Relaxed structures: amorphous SiO2/HfO2 with an oxide layer of 50% Li and 50% Tm

Each slab has the added oxide between SiO2 below and HfO2 above. Learned potentials melted, quenched and relaxed it. DFT then relaxed only its middle, for up to 12 steps.

A slab (Hf24Li4O104Si24Tm4), relaxed in r2SCAN:
160
Lattice="10.5 0 0 0 10.5 0 0 0 29" pbc="T T F"
O 3.106 8.949 5.5
O 0.48 10.253 5.529
O 5.95 8.423 5.651
O 4.925 0.256 5.98
O 8.492 9.428 6.087
O 8.967 1.576 6.229
Si 4.584 9.181 6.177
Si 1.683 9.349 6.223
O 7.892 6.78 6.326
Si 9.61 0.079 6.407
Si 7.364 8.308 6.495
O 0.907 7.991 6.616
O 6.48 2.259 6.743
O 8.209 4.13 6.919
O 10.202 5.732 7.038
Si 5.309 1.259 7.184
Si 8.014 2.541 7.151
Si 8.597 5.654 7.27
O 2.145 10.183 7.535
O 3.987 2.076 7.553
Si 0.682 6.831 7.694
O 4.511 8.769 7.772
O 10.131 0.107 7.965
O 2.105 6.207 8.066
O 7.072 8.589 8.078
O 5.833 0.377 8.447
Si 1.116 0.447 8.528
O 1.533 2.036 8.513
O 8.243 2.182 8.723
Si 5.747 9.278 8.717
Si 3.064 2.583 8.751
O 3.358 4.165 8.818
O 8.265 6.064 8.819
O 0.012 7.313 9.099
Si 2.675 5.5 9.386
Si 9.039 7.24 9.802
O 3.783 6.557 9.911
O 0.986 10.333 9.989
O 9.006 8.911 10.092
O 3.527 1.958 10.212
O 5.364 8.766 10.186
Si 8.283 2.086 10.301
O 1.722 4.96 10.651
Si 10.051 9.976 10.723
O 9.211 0.858 10.849
O 6.75 2.031 10.81
O 8.891 3.487 10.873
Si 4.217 7.794 10.874
O 2.857 8.626 11.239
O 8.657 6.748 11.257
Si 3.506 1.847 11.838
O 0.328 9.428 12.091
Si 1.611 4.354 12.204
Tm 6.817 6.144 12.22
O 4.909 7.162 12.159
O 2.594 0.567 12.285
Si 6.379 2.642 12.286
Si 2.001 9.539 12.298
O 5.972 4.186 12.44
O 2.761 3.173 12.47
Si 9.108 3.533 12.491
O 4.978 1.782 12.562
O 0.25 3.461 12.584
O 7.917 2.469 13.026
Li 9.409 7.548 13.071
O 8.68 4.915 13.156
O 1.871 5.512 13.273
Li 3.314 7.109 13.294
O 2.278 8.88 13.745
O 7.628 6.974 13.914
Li 4.431 4.719 14.294
Si 8.489 5.778 14.602
O 9.928 6.408 14.912
O 3.93 6.467 14.857
O 0.909 0.639 15.341
Tm 2.045 2.464 15.285
Tm 1.428 5.902 15.419
O 7.666 4.768 15.537
O 3.848 0.802 15.603
Hf 2.237 9.71 15.614
O 6.548 10.227 15.622
O 0.562 3.923 15.732
O 3.509 3.943 15.707
Li 9.548 1.024 15.997
Si 5.425 0.78 16.127
Si 4.632 7.205 16.084
O 6.225 7.479 16.201
O 6.049 2.274 16.328
O 3.93 8.687 16.259
O 1.086 8.207 16.388
Hf 7.325 3.653 17.163
Hf 7.059 8.984 17.242
O 9.085 2.425 17.268
O 4.099 6.42 17.447
O 1.962 2.558 17.484
O 8.944 10.329 17.47
O 1.782 5.238 17.621
O 5.428 0.147 17.718
Hf 3.661 4.097 17.662
Hf 0.16 3.75 17.781
O 8.963 4.927 17.839
O 1.977 10.186 17.805
O 5.667 4.567 17.935
O 8.694 7.864 17.923
Hf 0.011 9.058 17.945
Tm 3.922 9.097 18.398
O 5.918 8.165 18.693
O 3.937 2.444 18.913
O 7.22 2.518 19.038
Hf 8.911 1.202 19.088
Hf 2.015 1.273 19.131
Hf 5.344 6.296 19.223
Hf 9.047 6.325 19.226
O 0.38 7.587 19.207
O 0.202 2.34 19.296
Hf 1.989 6.363 19.341
Hf 5.602 1.385 19.366
O 0.104 10.346 19.612
O 7.244 0.024 19.716
O 3.625 5.035 19.687
O 0.226 5.093 19.718
O 3.503 7.587 19.703
O 3.707 0.117 19.816
O 7.21 5.653 19.763
O 1.933 1.114 21.373
O 5.434 1.114 21.377
O 8.934 1.115 21.377
O 1.935 6.366 21.382
O 5.434 6.362 21.38
O 8.938 6.366 21.379
O 1.938 3.839 21.572
O 5.437 3.835 21.573
O 8.938 3.839 21.577
O 1.938 9.087 21.575
O 5.438 9.085 21.571
O 8.936 9.087 21.573
Hf 0.187 4.954 21.864
Hf 3.688 4.952 21.862
Hf 7.187 4.951 21.861
Hf 0.186 10.202 21.858
Hf 3.688 10.2 21.857
Hf 7.188 10.202 21.86
Hf 1.937 2.364 22.959
Hf 5.436 2.363 22.963
Hf 8.937 2.364 22.962
Hf 1.936 7.616 22.967
Hf 5.436 7.614 22.963
Hf 8.936 7.615 22.964
O 0.186 1.069 23.33
O 3.686 1.068 23.328
O 7.188 1.068 23.334
O 0.186 6.32 23.338
O 3.688 6.319 23.335
O 7.187 6.319 23.333
O 0.19 3.509 23.387
O 3.687 3.51 23.387
O 7.186 3.509 23.389
O 0.186 8.762 23.386
O 3.688 8.761 23.387
O 7.185 8.76 23.388

A slab (Hf24Li4O104Si24Tm4), relaxed in r2SCAN:
160
Lattice="10.5 0 0 0 10.5 0 0 0 28" pbc="T T F"
O 5.563 3.87 5.278
O 8.309 4.967 5.293
O 2.836 3.386 5.513
O 0.028 6.51 5.552
O 0.514 9.245 5.668
O 0.252 3.848 5.776
O 1.137 1.319 5.97
Si 7.028 4.199 5.98
Si 9.777 5.136 6.014
O 6.629 0.207 6.173
O 9.182 0.542 6.192
O 7.637 2.713 6.189
Si 1.472 2.885 6.249
Si 4.324 3.213 6.155
O 4.456 1.588 6.283
O 4.326 9.26 6.332
Si 0.607 7.782 6.382
Si 0.201 0.11 6.503
Si 5.103 0.162 6.725
Si 7.81 1.194 6.688
O 2.194 7.564 6.7
O 6.644 5.121 7.275
Si 3.623 8.075 7.271
O 4.559 6.758 7.484
O 4.365 4.037 7.577
O 9.522 5.233 7.602
O 10.154 7.907 7.705
O 1.792 2.909 7.841
Si 5.218 5.362 8.043
O 0.399 10.289 8.125
O 5.194 0.178 8.332
O 7.838 1.337 8.29
O 3.38 8.829 8.696
Si 10.381 8.952 8.938
O 9.337 3.313 9.126
Si 9.3 4.923 9.125
Si 2.407 2.949 9.345
Si 4.707 9.57 9.404
O 3.967 2.456 9.518
Si 8.146 2.305 9.553
O 5.318 5.358 9.626
O 8.829 8.799 9.61
O 7.904 5.454 9.723
O 6 8.591 9.736
O 6.793 3.136 9.964
O 2.192 4.412 10.006
O 10.409 5.612 10.034
O 0.967 8.671 10.06
Si 6.619 4.703 10.335
Si 7.487 8.517 10.507
O 1.98 1.811 10.56
O 4.204 10.483 10.647
Si 3.638 1.489 10.812
O 8.751 1.746 10.93
Si 1.168 5.252 10.959
O 1.759 6.634 11.483
O 7.397 9.778 11.486
O 7.524 7.271 11.578
Si 1.382 8.227 11.581
O 6.325 4.988 11.889
O 4.146 2.093 12.209
O 0.741 4.345 12.237
O 2.697 8.884 12.188
Li 0.847 2.132 12.383
Si 8.591 1.97 12.546
O 0.1 8.596 12.5
Li 4.372 4.189 12.555
O 7.059 1.334 12.744
Si 6.702 6.387 12.71
Si 7.033 10.202 12.956
O 9.806 1.072 13.09
O 5.379 7.13 13.187
O 8.459 3.364 13.309
O 5.555 10.077 13.571
O 2.934 4.706 13.656
Si 1.346 4.479 13.8
Tm 3.96 8.572 13.773
Hf 5.219 1.74 13.945
O 7.56 5.876 14.014
O 5.433 3.718 14.118
O 8.102 9.782 14.09
Hf 10.28 9.754 14.058
O 1.1 2.915 14.251
O 1.479 0.012 14.533
O 0.646 5.6 14.743
Hf 7.355 3.86 14.998
O 3.83 1.053 15.06
O 3.25 7.117 15.129
O 6.917 1.808 15.251
O 0.037 8.177 15.288
Hf 2.007 1.664 15.492
Tm 4.06 5.087 15.461
Tm 9.026 6.681 15.487
Hf 7.591 0.013 16.1
O 3.002 3.332 16.216
Hf 1.577 7.038 16.212
O 7.709 8.287 16.205
O 8.738 4.593 16.33
O 5.986 4.55 16.433
O 9.534 0.058 16.475
O 5.78 9.887 16.842
O 2.096 8.711 17.192
O 2.433 5.523 17.295
Li 10.394 8.889 17.289
O 10.26 6.646 17.374
O 1.366 1.524 17.472
Hf 6.485 8.052 17.759
O 7.497 1.178 17.866
O 4.982 6.714 17.898
Hf 2.446 3.576 18.072
O 7.601 6.415 18.239
O 3.863 1.421 18.253
Hf 9.294 5.143 18.283
Tm 9.662 0.988 18.439
Hf 5.99 5.03 18.358
Hf 2.438 10.307 18.367
Hf 5.629 0.526 18.502
Li 3.232 6.672 18.691
O 0.473 3.918 18.786
O 7.677 3.966 18.928
O 4.197 4.1 18.901
O 7.366 9.325 18.946
O 4.226 9.417 18.929
O 0.518 9.831 18.912
O 2.355 0.143 20.519
O 5.86 0.141 20.518
O 9.358 0.144 20.519
O 2.364 5.393 20.532
O 5.863 5.392 20.532
O 9.366 5.398 20.538
O 2.359 2.866 20.723
O 5.862 2.866 20.72
O 9.361 2.87 20.727
O 2.364 8.114 20.715
O 5.862 8.111 20.716
O 9.363 8.116 20.724
Hf 0.612 3.984 21.02
Hf 4.112 3.981 21.012
Hf 7.611 3.984 21.017
Hf 0.613 9.232 21
Hf 4.113 9.23 20.998
Hf 7.611 9.229 21.002
Hf 2.358 1.391 22.107
Hf 5.86 1.391 22.105
Hf 9.359 1.391 22.108
Hf 2.365 6.647 22.114
Hf 5.862 6.645 22.115
Hf 9.365 6.648 22.12
O 0.607 0.097 22.475
O 4.11 0.098 22.47
O 7.608 0.097 22.475
O 0.609 2.538 22.541
O 4.109 2.539 22.536
O 7.608 2.539 22.539
O 0.62 5.351 22.495
O 4.115 5.35 22.487
O 7.613 5.35 22.492
O 0.617 7.794 22.534
O 4.113 7.795 22.534
O 7.611 7.793 22.536

A slab (Hf24Li4O104Si24Tm4), relaxed in r2SCAN:
160
Lattice="10.5 0 0 0 10.5 0 0 0 28" pbc="T T F"
O 8.124 0.929 5.169
O 7.974 6.078 5.313
O 0.269 1.223 5.441
O 9.106 3.44 5.369
O 7.489 8.835 5.386
O 5.513 0.102 5.482
Si 9.298 1.867 5.807
Si 7.098 10.354 5.831
O 2.879 0.58 5.981
O 4.642 2.486 6.074
Si 8.251 4.642 6.091
O 5.643 7.14 6.106
Si 7.268 7.373 6.066
O 1.047 9.253 6.246
O 6.774 4.021 6.291
O 4.247 4.987 6.328
Si 1.318 0.357 6.361
Si 4.408 0.924 6.365
O 2.831 7.26 6.425
Si 4.265 6.544 6.748
Si 5.257 3.793 6.76
Si 1.547 7.996 7.152
O 7.22 0.104 7.443
O 9.171 1.807 7.427
O 0.276 7.023 7.434
O 9.016 5.047 7.481
O 8.074 7.434 7.5
O 1.049 0.831 7.898
O 4.71 0.629 7.955
Si 9.333 6.546 8.055
O 5.75 8.758 8.259
O 5.366 3.629 8.373
O 4.401 6.579 8.37
Si 6.03 10.327 8.496
Si 10.263 1.562 8.579
O 2.059 8.61 8.559
O 2.837 3.448 8.932
O 0.238 2.946 9.277
Si 5.183 7.636 9.293
Si 4.319 3.61 9.604
O 9.608 0.6 9.701
O 9.43 6.504 9.674
O 6.55 0.348 9.876
Si 1.658 3.122 10.02
Si 2.546 8.435 10.085
O 6.206 6.827 10.244
O 4.162 8.465 10.233
O 2.133 6.916 10.483
O 4.104 4.974 10.604
O 4.722 2.536 10.697
O 1.976 1.764 10.831
O 9.905 8.755 10.821
O 1.606 4.377 11.064
O 2.056 9.62 11.052
Si 9.571 10.295 11.096
Si 2.685 5.587 11.215
Si 9.555 7.198 11.152
Si 6.794 0.763 11.385
O 7.173 2.294 11.724
Si 1.746 0.515 11.825
Si 6.596 6.721 11.82
O 8.11 7.207 11.9
O 8.152 10.465 11.853
O 0.122 0.494 12.129
O 5.534 0.083 12.176
O 0.013 6.564 12.259
Tm 5.307 3.382 12.505
O 6.422 5.322 12.648
O 5.685 7.826 12.622
O 3.039 6.015 12.741
O 2.492 0.692 13.219
Si 5.544 9.346 13.228
Tm 8.358 2.514 13.582
Li 4.085 7.36 13.638
O 3.559 3.662 13.77
O 6.34 2.268 14.12
O 4.168 9.2 14.055
Si 3.191 5.171 14.218
O 6.773 9.631 14.21
Li 2.617 2.223 14.306
Tm 0.228 6.832 14.318
O 1.278 8.621 14.561
O 1.768 5.447 14.915
O 4.52 5.876 14.856
O 8.318 4.057 14.995
Hf 2.519 10.006 14.977
Tm 6.786 5.619 15.084
O 8.695 6.986 15.305
Hf 6.547 0.665 15.421
O 8.452 1.431 15.364
O 1.688 1.317 15.725
O 4.639 1.186 15.885
Hf 8.407 2.957 16.826
O 6.405 4.097 16.821
O 3.015 9.207 16.814
O 6.797 9.503 16.847
O 10.227 3.978 16.924
O 6.555 6.75 16.933
Hf 8.271 7.976 16.978
O 3.053 3.533 17.143
O 10.08 8.922 17.06
Hf 1.166 2.457 17.25
Hf 4.889 2.595 17.305
Li 4.878 7.781 17.341
O 6.841 1.604 17.449
Li 1.373 8.013 17.4
O 9.759 1.546 17.685
O 1.371 6.2 18.134
O 4.577 6.237 18.435
O 8.636 6.507 18.37
O 1.592 0.978 18.498
Hf 2.996 5.074 18.542
Hf 6.458 5.356 18.46
Hf 3.113 10.139 18.549
Hf 10.242 10.25 18.508
O 4.609 1.079 18.603
Hf 10.156 5.179 18.56
Hf 6.422 10.402 18.592
O 8.291 3.921 18.833
O 4.948 3.82 19.027
O 4.917 9.063 18.991
O 8.305 9.431 18.983
O 1.28 3.768 19.065
O 1.384 9.031 19.066
O 3.099 5.01 20.661
O 6.597 5.011 20.664
O 10.102 5.002 20.663
O 3.098 10.259 20.656
O 6.598 10.259 20.658
O 10.098 10.252 20.66
O 10.099 7.726 20.845
O 3.099 2.484 20.857
O 6.602 2.485 20.852
O 10.1 2.476 20.854
O 3.099 7.733 20.858
O 6.598 7.733 20.857
Hf 1.349 3.597 21.146
Hf 4.85 3.602 21.142
Hf 8.352 3.599 21.145
Hf 1.347 8.846 21.138
Hf 4.848 8.849 21.144
Hf 8.349 8.848 21.139
Hf 3.098 1.011 22.242
Hf 6.599 1.015 22.241
Hf 10.098 1.008 22.245
Hf 3.098 6.261 22.247
Hf 6.598 6.265 22.248
Hf 10.099 6.263 22.243
O 1.351 4.969 22.617
O 4.847 4.971 22.616
O 8.349 4.971 22.616
O 1.347 10.216 22.61
O 4.846 10.221 22.613
O 8.348 10.218 22.612
O 1.347 2.158 22.674
O 4.851 2.162 22.666
O 8.349 2.16 22.671
O 1.343 7.411 22.669
O 4.849 7.412 22.675
O 8.352 7.413 22.668

A slab (Hf24Li4O104Si24Tm4), relaxed in r2SCAN:
160
Lattice="10.5 0 0 0 10.5 0 0 0 28" pbc="T T F"
O 4.651 5.591 5.247
O 7.371 4.934 5.275
O 1.428 1.684 5.522
O 9.384 2.866 5.517
O 2.756 3.813 5.483
O 6.246 7.569 5.462
O 9.777 0.232 5.787
Si 6.162 5.963 5.764
O 4.251 1.66 5.949
Si 10.389 1.69 6.091
O 6.855 2.518 6.127
Si 8.045 3.649 6.103
Si 3.29 5.213 6.066
O 2.093 6.323 6.078
O 6.211 10.37 6.088
Si 2.782 2.344 6.171
O 8.3 8.687 6.235
O 0.492 8.458 6.425
Si 6.706 8.83 6.408
Si 5.757 1.38 6.562
Si 9.676 9.382 6.67
Si 1.117 7.121 7.117
O 6.214 5.723 7.37
O 8.59 4.231 7.543
O 3.717 4.89 7.596
O 10.267 6.33 7.603
O 10.495 1.789 7.722
O 2.528 2.356 7.79
O 6.161 8.542 7.905
O 5.701 1.542 8.175
O 9.468 9.701 8.241
O 0.676 4.146 8.407
Si 9.78 4.975 8.369
Si 5.046 5.304 8.401
O 2.06 7.514 8.388
Si 1.121 2.605 8.564
O 5.524 4.025 9.279
O 4.42 6.486 9.303
Si 6.704 8.023 9.362
Si 6.061 2.47 9.463
Si 9.444 9.54 9.819
O 7.57 2.728 9.946
O 9.305 4.898 9.88
O 6.95 6.516 9.871
Si 1.528 7.733 9.976
O 8.056 8.71 9.997
O 1.219 2.146 10.058
O 0.4 8.918 10.137
Li 9.358 2.392 10.277
O 5.543 8.536 10.448
O 5.32 1.76 10.739
Si 4.375 7.342 10.666
O 9.19 0.348 10.816
O 0.772 6.539 10.79
O 2.915 8.046 10.77
Tm 7.575 4.732 11
Si 1.445 1.973 11.651
O 1.49 0.424 11.902
O 4.931 6.537 11.919
O 8.762 6.538 12.094
Si 5.826 2.268 12.204
O 0.134 2.803 12.159
Si 10.396 6.612 12.207
Tm 6.91 7.678 12.178
Si 8.465 0.355 12.322
O 5.909 3.85 12.289
O 2.72 2.684 12.353
O 7.304 1.527 12.561
O 7.686 9.52 12.591
Li 4.436 5.067 13.009
O 8.495 3.768 13.123
O 0.333 5.287 13.091
O 0.439 7.874 13.064
Si 10.101 3.853 13.299
O 4.866 1.625 13.366
O 9.521 0.653 13.526
Tm 1.048 9.843 13.562
Li 6.127 10.271 13.624
Si 3.378 2.229 13.796
O 5.666 8.333 13.782
O 3.086 8.946 14.396
O 3.516 3.675 14.545
O 2.597 1.037 14.563
O 3.717 6.451 14.618
Si 4.372 7.941 14.635
Hf 8.328 2.098 14.713
Li 1.583 7.287 14.696
O 10.266 3.363 14.844
O 6.957 0.649 15.121
O 0.917 9.192 15.672
Hf 3.323 4.907 16.122
O 4.875 8.59 16.134
O 7.799 3.364 16.23
Hf 2.953 10.094 16.175
O 1.493 6.226 16.345
O 9.136 1.233 16.367
Tm 10.275 4.811 16.614
O 8.363 9.05 16.648
O 4.667 0.591 16.736
O 5.042 6.044 16.714
O 8.316 6.006 16.694
Hf 6.486 9.974 16.681
O 1.455 0.715 16.947
O 4.761 3.626 16.963
O 1.911 3.749 17.047
Hf 10.165 10.07 16.953
Hf 6.61 4.791 17.18
O 2.947 8.661 17.769
Hf 5.011 2.058 18.13
Hf 8.44 2.228 18.085
O 10.036 3.384 18.132
Hf 1.417 7.267 18.131
Hf 4.757 7.479 18.082
Hf 8.391 7.48 18.079
Hf 1.324 2.232 18.186
O 6.482 8.552 18.214
O 6.756 0.798 18.308
O 10.287 8.56 18.258
O 6.749 3.354 18.568
O 10.222 6.097 18.555
O 3.15 6.168 18.616
O 10.078 0.865 18.665
O 3.18 1.461 18.705
O 6.694 6.13 18.684
O 1.421 2.076 20.271
O 4.915 2.074 20.265
O 8.424 2.077 20.263
O 1.421 7.324 20.267
O 4.918 7.325 20.267
O 8.422 7.328 20.265
O 1.419 4.802 20.461
O 4.916 4.803 20.456
O 8.418 4.805 20.458
O 1.421 10.051 20.459
O 4.917 10.053 20.463
O 8.421 10.057 20.459
Hf 3.168 0.671 20.756
Hf 6.669 0.67 20.75
Hf 10.172 0.673 20.752
Hf 3.167 5.923 20.752
Hf 6.667 5.922 20.75
Hf 10.168 5.922 20.751
Hf 4.917 3.337 21.846
Hf 8.418 3.336 21.846
Hf 8.42 8.589 21.847
Hf 1.418 3.338 21.853
Hf 1.419 8.587 21.85
Hf 4.918 8.586 21.851
O 3.17 2.048 22.225
O 6.67 2.047 22.216
O 10.169 2.047 22.222
O 3.168 7.297 22.223
O 6.67 7.298 22.219
O 10.169 7.299 22.219
O 3.168 4.489 22.278
O 6.665 4.487 22.272
O 10.166 4.488 22.276
O 3.167 9.739 22.283
O 6.669 9.738 22.276
O 10.169 9.74 22.277

A slab (Hf24Li4O104Si24Tm4), relaxed in r2SCAN:
160
Lattice="10.5 0 0 0 10.5 0 0 0 28" pbc="T T F"
O 0.847 8.879 5.016
O 0.932 1.259 5.231
O 0.265 6.257 5.343
O 2.784 7.264 5.358
Si 1.23 7.497 5.786
O 1.045 3.868 5.936
Si 0.783 10.255 5.867
O 8.918 4.305 6.005
O 5.348 8.243 5.968
O 4.71 5.647 6.096
Si 10.377 4.962 6.249
Si 4.135 7.156 6.215
Si 1.398 2.364 6.36
O 9.794 10.191 6.463
O 8.168 1.87 6.586
O 2.973 2.084 6.662
O 4.761 0.127 6.752
O 6.418 3.913 6.783
O 2.071 10.156 6.885
Si 7.937 3.423 6.96
Si 5.804 9.42 7.036
O 7.31 9.97 6.968
Si 8.584 0.428 7.21
Si 3.33 0.616 7.291
Si 5.347 4.935 7.411
O 1.03 7.616 7.415
O 0.608 2.029 7.741
O 10.328 5.417 7.812
O 3.703 7.353 7.774
O 4.253 4.157 8.321
O 5.888 6.121 8.433
O 8.192 3.64 8.533
O 5.713 8.797 8.54
Si 0.256 6.779 8.58
O 9.165 0.664 8.732
Si 4.938 7.411 8.83
O 3.46 0.611 8.899
O 9.429 7.722 8.921
Si 0.009 1.534 9.149
Si 3.678 4.248 9.826
O 1.136 6.718 9.928
O 1.059 0.674 9.992
O 10.097 2.812 10.05
Si 8.534 3.261 10.051
Si 2.599 0.172 10.213
O 2.23 4.191 10.315
Si 8.995 8.455 10.329
O 2.453 9.03 10.316
O 4.702 7.11 10.434
O 8.024 9.75 10.578
O 7.731 2.01 10.66
O 4.857 4.562 10.835
O 8.302 4.649 10.793
Si 1.34 8.035 10.923
O 10.411 8.785 11.022
O 8.12 7.328 11.081
O 3.264 0.842 11.469
Si 8.007 0.654 11.55
Si 4.98 5.997 11.7
Si 8.071 5.87 11.822
Li 6.697 8.753 11.834
O 6.505 5.919 12.265
O 1.519 7.262 12.336
O 9.414 0.637 12.353
Tm 0.869 4.86 12.358
O 6.709 0.519 12.457
O 0.911 2.884 12.846
O 5.059 8.834 12.792
O 9.266 5.72 12.862
O 3.972 6.007 12.907
Tm 4.633 0.414 13.044
O 1.702 9.643 13.138
Hf 0.766 1.011 13.192
Si 1.315 8.194 13.72
O 7.411 8.369 14.005
O 1.572 5.341 14.151
Si 5.811 8.646 14.231
O 2.885 1.22 14.342
Li 8.921 6.824 14.337
O 10.349 8.102 14.411
O 10.418 0.712 14.889
O 3.7 3.801 14.925
Hf 3.314 5.783 14.892
Tm 8.782 9.793 14.883
O 5.51 10.169 14.903
O 2.298 7.773 14.952
O 5.182 7.483 15.142
Si 3.087 2.409 15.446
Li 2.951 9.669 15.445
O 1.755 2.615 16.428
O 7.691 0.029 16.518
O 4.126 1.872 16.62
O 1.855 5.728 16.641
Hf 0.763 7.673 16.624
O 9.669 9.045 16.74
O 1.607 9.572 16.744
O 9.828 5.975 16.799
O 9.606 2.678 16.903
O 4.335 5.924 16.862
O 4.144 9.344 16.936
Hf 5.691 0.381 17.053
Tm 0.222 0.743 17.054
Hf 0.433 4.233 17.16
Hf 5.375 7.672 17.219
O 7.323 7.283 17.394
Li 5.661 3.742 17.662
O 6.505 1.986 17.874
O 7.284 4.429 18.075
O 6.297 9.373 18.249
Hf 8.302 9.325 18.288
Hf 8.257 2.663 18.405
Hf 3.028 5.799 18.395
Hf 8.482 5.978 18.365
O 1.812 7.616 18.359
Hf 2.815 9.519 18.436
Hf 3.044 2.367 18.455
O 1.742 0.815 18.601
O 1.774 4.073 18.611
O 9.265 0.64 18.776
O 4.286 0.65 18.884
O 4.266 4.069 18.877
O 9.702 4.273 18.89
O 4.294 7.538 18.92
O 9.445 7.72 18.967
O 3.093 2.421 20.542
O 8.34 2.419 20.539
O 3.088 5.913 20.544
O 8.337 5.913 20.546
O 3.091 9.412 20.545
O 8.339 9.41 20.544
O 0.365 2.416 20.739
O 5.617 2.414 20.734
O 0.363 5.915 20.747
O 5.614 5.913 20.741
O 0.365 9.412 20.742
O 5.615 9.413 20.739
Hf 4.503 0.664 21.028
Hf 9.753 0.664 21.026
Hf 4.5 4.163 21.027
Hf 9.75 4.164 21.031
Hf 4.5 7.662 21.028
Hf 9.75 7.663 21.034
Hf 1.837 2.415 22.126
Hf 7.087 2.415 22.123
Hf 1.836 5.912 22.131
Hf 7.085 5.912 22.129
Hf 1.836 9.412 22.129
Hf 7.085 9.412 22.127
O 3.131 0.666 22.498
O 8.379 0.666 22.493
O 3.128 4.163 22.501
O 8.379 4.163 22.503
O 3.128 7.663 22.499
O 8.377 7.664 22.504
O 0.69 0.665 22.552
O 5.94 0.666 22.552
O 0.688 4.162 22.558
O 5.938 4.162 22.552
O 0.687 7.666 22.562
O 5.937 7.664 22.555
